Relaxed surfaces of AgPd7S8 (P2/m)

Miller indices refer to the conventional cell with roughly a = 6.5 Å, b = 6.7 Å, c = 6.5 Å, beta = 90.5°. A slab's termination, or an adsorbate's site, needn't be the most stable one. Unless it was free, the lattice is the bulk crystal's, which may come from another functional.

A (11-2) slab (4 Ag, 28 Pd and 32 S atoms), relaxed in r2SCAN:
64
Lattice="9.3335 0 0 0.2834 11.2584 0 0 0 24.76" pbc="T T F"
S 9.182 2.756 7.355
S 5.124 8.115 7.361
S 2.655 10.251 7.918
Pd 1.177 0.991 7.999
Pd 3.602 6.613 8.104
Ag 7.072 1.882 8.167
S 6.956 5.236 8.293
Pd 7.171 7.601 8.342
S 7.353 9.963 8.449
Pd 4.973 10.168 8.434
Pd 9.271 4.832 8.486
S 2.25 4.751 8.71
Pd 1.427 8.595 8.962
Pd 3.427 2.806 9.159
S 4.974 1.099 9.254
S 9.124 6.983 9.462
S 0.291 0.669 10.039
S 4.544 6.611 10.157
Pd 6.015 4.829 10.416
S 7.222 2.841 10.56
Pd 8.309 10.309 10.556
Pd 0.163 2.788 11.041
Ag 2.458 5.724 10.978
S 2.37 9.059 10.992
Pd 2.283 0.108 11.088
Pd 4.712 8.747 11.051
S 2.495 2.413 11.223
Pd 5.86 1.152 11.468
S 6.996 8.64 11.512
Pd 8.269 6.673 11.663
S 0.427 4.897 11.999
S 4.556 10.818 12.158
S 5.099 4.445 12.602
S 9.227 10.367 12.761
Pd 1.385 8.591 13.097
S 2.658 6.623 13.248
Pd 3.511 2.853 13.292
S 6.876 1.592 13.537
Pd 9.208 1.217 13.719
Pd 7.088 3.897 13.672
Pd 4.943 6.516 13.709
S 7.284 6.204 13.768
Ag 7.196 9.54 13.782
S 2.149 1.164 14.2
Pd 1.345 4.955 14.204
Pd 3.64 10.435 14.344
S 5.11 8.652 14.603
S 9.08 3.336 14.721
S 0.53 8.28 15.298
S 4.396 2.906 15.506
Pd 5.944 1.199 15.601
Pd 8.227 6.668 15.798
S 7.404 10.512 16.05
Pd 4.681 5.096 16.326
S 2.301 5.3 16.311
Pd 0.383 10.432 16.274
Pd 2.483 7.663 16.418
S 2.698 10.028 16.467
Ag 2.299 2.123 16.593
Pd 6.052 8.65 16.656
Pd 8.194 3.014 16.761
S 6.999 5.013 16.842
S 0.189 1.249 17.405
S 4.53 7.148 17.399

A (11-2) slab with H added as an adsorbate (4 Ag, 1 H, 28 Pd and 32 S atoms), relaxed in r2SCAN with the first 32 atoms held:
65
Lattice="9.3335 0 0 0.2834 11.2584 0 0 0 24.76" pbc="T T F"
S 9.182 2.756 6.105
S 5.124 8.115 6.111
Pd 1.177 0.991 6.749
S 2.655 10.251 6.668
Ag 7.072 1.882 6.917
Pd 3.602 6.613 6.854
S 6.956 5.236 7.043
Pd 7.171 7.601 7.092
Pd 9.271 4.832 7.236
S 7.353 9.963 7.199
Pd 4.973 10.168 7.184
S 2.25 4.751 7.46
Pd 1.427 8.595 7.712
Pd 3.427 2.806 7.909
S 4.974 1.099 8.004
S 9.124 6.983 8.212
S 0.291 0.669 8.789
S 4.544 6.611 8.907
Pd 6.015 4.829 9.166
S 7.222 2.841 9.31
Pd 8.309 10.309 9.306
Ag 2.458 5.724 9.728
S 2.37 9.059 9.742
Pd 2.283 0.108 9.838
Pd 0.163 2.788 9.791
Pd 4.712 8.747 9.801
S 2.495 2.413 9.973
Pd 5.86 1.152 10.218
S 6.996 8.64 10.262
Pd 8.269 6.673 10.413
S 0.427 4.897 10.749
S 4.556 10.818 10.908
S 5.109 4.448 11.353
S 9.222 10.376 11.509
Pd 1.384 8.594 11.83
Pd 3.508 2.857 12.043
S 2.655 6.625 12
S 6.87 1.604 12.297
Pd 7.103 3.912 12.436
Pd 4.949 6.528 12.433
Pd 9.201 1.227 12.467
S 7.293 6.225 12.522
Ag 7.189 9.545 12.535
S 2.143 1.166 12.941
Pd 1.338 4.95 12.963
Pd 3.629 10.43 13.086
S 5.098 8.652 13.345
S 9.084 3.334 13.506
S 0.538 8.293 14.022
S 4.376 2.909 14.27
Pd 5.931 1.2 14.359
Pd 8.282 6.738 14.582
S 7.386 10.507 14.815
Pd 0.377 10.412 15.034
Pd 4.612 5.092 15.123
S 2.271 5.3 15.078
Pd 2.444 7.658 15.187
S 2.691 10.018 15.212
Ag 2.315 2.074 15.355
Pd 6.032 8.642 15.404
Pd 8.257 2.932 15.579
S 6.975 4.974 15.587
S 0.223 1.193 16.181
S 4.5 7.152 16.184
H 6.969 5.332 16.891

A (11-2) slab with H added as an adsorbate (4 Ag, 1 H, 28 Pd and 32 S atoms), relaxed in r2SCAN with the first 32 atoms held:
65
Lattice="9.3335 0 0 0.2834 11.2584 0 0 0 24.76" pbc="T T F"
S 9.182 2.756 6.105
S 5.124 8.115 6.111
Pd 1.177 0.991 6.749
S 2.655 10.251 6.668
Ag 7.072 1.882 6.917
Pd 3.602 6.613 6.854
S 6.956 5.236 7.043
Pd 7.171 7.601 7.092
Pd 9.271 4.832 7.236
S 7.353 9.963 7.199
Pd 4.973 10.168 7.184
S 2.25 4.751 7.46
Pd 1.427 8.595 7.712
Pd 3.427 2.806 7.909
S 4.974 1.099 8.004
S 9.124 6.983 8.212
S 0.291 0.669 8.789
S 4.544 6.611 8.907
Pd 6.015 4.829 9.166
S 7.222 2.841 9.31
Pd 8.309 10.309 9.306
Ag 2.458 5.724 9.728
S 2.37 9.059 9.742
Pd 2.283 0.108 9.838
Pd 0.163 2.788 9.791
Pd 4.712 8.747 9.801
S 2.495 2.413 9.973
Pd 5.86 1.152 10.218
S 6.996 8.64 10.262
Pd 8.269 6.673 10.413
S 0.427 4.897 10.749
S 4.556 10.818 10.908
S 5.095 4.443 11.348
S 9.224 10.367 11.515
Pd 1.369 8.583 11.849
Pd 3.504 2.863 12.044
S 2.65 6.626 11.999
S 6.873 1.581 12.286
Pd 7.082 3.888 12.421
Pd 4.939 6.518 12.437
Pd 9.211 1.216 12.456
S 7.271 6.194 12.511
Ag 7.205 9.54 12.566
S 2.152 1.18 12.944
Pd 1.336 4.953 12.956
Pd 3.699 10.482 13.067
S 5.11 8.647 13.348
S 9.072 3.333 13.475
S 0.495 8.25 14.067
S 4.381 2.895 14.266
Pd 5.942 1.196 14.36
Pd 8.183 6.654 14.562
S 7.373 10.513 14.888
Pd 4.668 5.063 15.103
S 2.287 5.281 15.075
S 2.625 9.958 15.134
Pd 0.331 10.438 15.09
Pd 2.481 7.609 15.215
Ag 2.225 2.2 15.34
Pd 6.068 8.598 15.401
Pd 8.167 3.015 15.518
S 6.973 4.996 15.6
H 3.324 10.536 16.139
S 0.15 1.254 16.205
S 4.533 7.109 16.188

A (11-2) slab with S added as an adsorbate (4 Ag, 28 Pd and 33 S atoms), relaxed in r2SCAN with the first 32 atoms held:
65
Lattice="9.3335 0 0 0.2834 11.2584 0 0 0 24.76" pbc="T T F"
S 9.182 2.756 6.105
S 5.124 8.115 6.111
Pd 1.177 0.991 6.749
S 2.655 10.251 6.668
Ag 7.072 1.882 6.917
Pd 3.602 6.613 6.854
S 6.956 5.236 7.043
Pd 7.171 7.601 7.092
Pd 9.271 4.832 7.236
S 7.353 9.963 7.199
Pd 4.973 10.168 7.184
S 2.25 4.751 7.46
Pd 1.427 8.595 7.712
Pd 3.427 2.806 7.909
S 4.974 1.099 8.004
S 9.124 6.983 8.212
S 0.291 0.669 8.789
S 4.544 6.611 8.907
Pd 6.015 4.829 9.166
S 7.222 2.841 9.31
Pd 8.309 10.309 9.306
Ag 2.458 5.724 9.728
S 2.37 9.059 9.742
Pd 2.283 0.108 9.838
Pd 0.163 2.788 9.791
Pd 4.712 8.747 9.801
S 2.495 2.413 9.973
Pd 5.86 1.152 10.218
S 6.996 8.64 10.262
Pd 8.269 6.673 10.413
S 0.427 4.897 10.749
S 4.556 10.818 10.908
S 5.092 4.45 11.358
S 9.2 10.369 11.521
Pd 1.371 8.597 11.837
Pd 3.505 2.859 12.045
S 2.651 6.628 12.005
S 6.853 1.57 12.33
Pd 7.076 3.879 12.436
S 7.297 6.178 12.439
Pd 4.943 6.543 12.44
Pd 9.181 1.214 12.506
Ag 7.169 9.517 12.56
S 2.133 1.172 12.937
Pd 1.331 4.951 12.962
Pd 3.646 10.453 13.1
S 5.092 8.663 13.437
S 9.06 3.34 13.533
S 0.534 8.316 14.036
Pd 5.871 1.098 14.348
S 4.399 2.893 14.267
Pd 8.233 6.702 14.461
S 7.377 10.413 14.858
Pd 0.375 10.453 15.013
Pd 4.624 5.104 15.148
S 2.267 5.321 15.068
Pd 2.466 7.688 15.166
S 2.694 10.053 15.211
Ag 2.317 2.103 15.348
Pd 6.124 8.359 15.489
Pd 8.324 3.086 15.666
S 6.978 5.102 15.654
S 0.209 1.248 16.175
S 4.394 7.1 16.266
S 7.635 6.798 16.727

A (11-2) slab with S added as an adsorbate (4 Ag, 28 Pd and 33 S atoms), relaxed in r2SCAN with the first 32 atoms held:
65
Lattice="9.3335 0 0 0.2834 11.2584 0 0 0 24.76" pbc="T T F"
S 9.182 2.756 6.105
S 5.124 8.115 6.111
Pd 1.177 0.991 6.749
S 2.655 10.251 6.668
Ag 7.072 1.882 6.917
Pd 3.602 6.613 6.854
S 6.956 5.236 7.043
Pd 7.171 7.601 7.092
Pd 9.271 4.832 7.236
S 7.353 9.963 7.199
Pd 4.973 10.168 7.184
S 2.25 4.751 7.46
Pd 1.427 8.595 7.712
Pd 3.427 2.806 7.909
S 4.974 1.099 8.004
S 9.124 6.983 8.212
S 0.291 0.669 8.789
S 4.544 6.611 8.907
Pd 6.015 4.829 9.166
S 7.222 2.841 9.31
Pd 8.309 10.309 9.306
Ag 2.458 5.724 9.728
S 2.37 9.059 9.742
Pd 2.283 0.108 9.838
Pd 0.163 2.788 9.791
Pd 4.712 8.747 9.801
S 2.495 2.413 9.973
Pd 5.86 1.152 10.218
S 6.996 8.64 10.262
Pd 8.269 6.673 10.413
S 0.427 4.897 10.749
S 4.556 10.818 10.908
S 5.097 4.419 11.366
S 9.233 10.375 11.513
Pd 1.397 8.598 11.838
S 2.687 6.646 11.976
Pd 3.544 2.802 12.1
S 6.845 1.564 12.301
Pd 7.096 3.882 12.425
Pd 9.202 1.22 12.493
S 7.286 6.184 12.516
Pd 4.952 6.509 12.461
Ag 7.187 9.519 12.479
Pd 1.391 4.957 12.891
S 2.134 1.175 13.1
Pd 3.611 10.429 13.123
S 5.102 8.647 13.355
S 9.132 3.383 13.451
S 0.556 8.257 14.024
S 4.48 2.877 14.336
Pd 6.173 1.231 14.532
Pd 8.237 6.666 14.534
S 7.386 10.369 14.707
S 2.325 5.262 15.035
Pd 4.71 5.087 15.094
Pd 0.306 10.344 15.06
Pd 2.47 7.643 15.19
S 2.667 10.013 15.247
Ag 1.94 2.632 15.255
Pd 6.008 8.618 15.44
Pd 8.207 3.08 15.527
S 7.007 5.069 15.608
S 4.5 7.126 16.189
S 9.075 1.009 16.423
S 7.066 1.514 16.803
